Relaxed structures: Pnma IrGe(101) on Cmcm ScSi(010)

1 cell of IrGe(101) on 2 of ScSi(010), with [010] along [001]; the film is strained by +3.2% and −4.7% in the plane and +0.9% along its normal. The learned potential PET-MAD placed the film on the substrate, for up to three pairs of terminations. DFT then relaxed up to 6 Å on each side of the interface, with the rest of the substrate held and the rest of the film rigid, and the same atoms of each slab alone.

The interface (12 Ge, 12 Ir, 12 Sc and 12 Si atoms), relaxed in r2SCAN+rVV10:
48
Lattice="3.6629 0 0 0 7.972 0 0 0 40.32" pbc="T T F"
Sc 0.909 0.004 7.34
Sc 0.909 3.99 7.34
Si 2.741 1.996 7.792
Si 2.741 5.982 7.792
Si 0.91 1.994 9.383
Si 0.91 5.98 9.383
Sc 2.742 0 9.979
Sc 2.742 3.986 9.979
Sc 0.916 1.993 12.136
Sc 0.916 5.979 12.136
Si 2.747 0 12.714
Si 2.747 3.986 12.714
Si 0.916 0 14.309
Si 0.916 3.986 14.309
Sc 2.747 1.993 14.888
Sc 2.747 5.979 14.888
Sc 0.918 7.922 17.035
Sc 0.918 4.007 17.077
Si 2.75 2.006 17.605
Si 2.75 5.982 17.648
Si 0.918 1.958 19.111
Si 0.918 5.911 19.227
Sc 2.75 0.039 19.77
Sc 2.75 3.823 20.083
Ir 0.92 1.831 21.415
Ge 0.919 7.271 21.549
Ir 2.751 5.816 22.206
Ge 0.92 4.128 22.282
Ir 2.752 3.663 23.899
Ir 0.921 7.742 23.888
Ge 2.752 1.29 24.056
Ge 2.753 6.086 24.731
Ge 0.921 3.939 25.646
Ge 0.921 0.754 26.292
Ir 2.753 2.382 26.397
Ir 0.921 6.294 26.364
Ir 2.753 0.232 28.078
Ir 0.922 4.147 28.146
Ge 2.753 5.774 28.224
Ge 2.752 2.549 28.96
Ge 0.922 0.456 29.759
Ge 0.921 5.195 30.522
Ir 2.751 6.87 30.54
Ir 0.918 2.744 30.658
Ir 2.751 4.536 32.079
Ir 0.916 0.442 32.28
Ge 2.749 2.141 32.466
Ge 2.744 6.803 33.014

The strained slab of Pnma IrGe(101) alone (12 Ge and 12 Ir atoms), relaxed in r2SCAN+rVV10:
24
Lattice="3.6629 0 0 0 7.972 0 0 0 25.6" pbc="T T F"
Ge 0.931 7.738 7.049
Ge 0.931 4.428 7.593
Ir 2.762 6.115 7.785
Ir 0.931 2.019 8.055
Ir 2.763 3.803 9.38
Ir 0.931 7.643 9.526
Ge 2.762 1.346 9.569
Ge 2.762 6.086 10.283
Ge 0.931 3.957 11.111
Ge 0.931 0.732 11.847
Ir 2.762 2.365 11.9
Ir 0.931 6.264 11.983
Ir 2.763 0.205 13.612
Ir 0.932 4.119 13.68
Ge 2.762 5.746 13.758
Ge 2.761 2.522 14.493
Ge 0.931 0.429 15.292
Ge 0.93 5.168 16.056
Ir 2.76 6.843 16.074
Ir 0.928 2.717 16.191
Ir 2.76 4.508 17.613
Ir 0.925 0.415 17.814
Ge 2.759 2.113 18
Ge 2.753 6.775 18.547
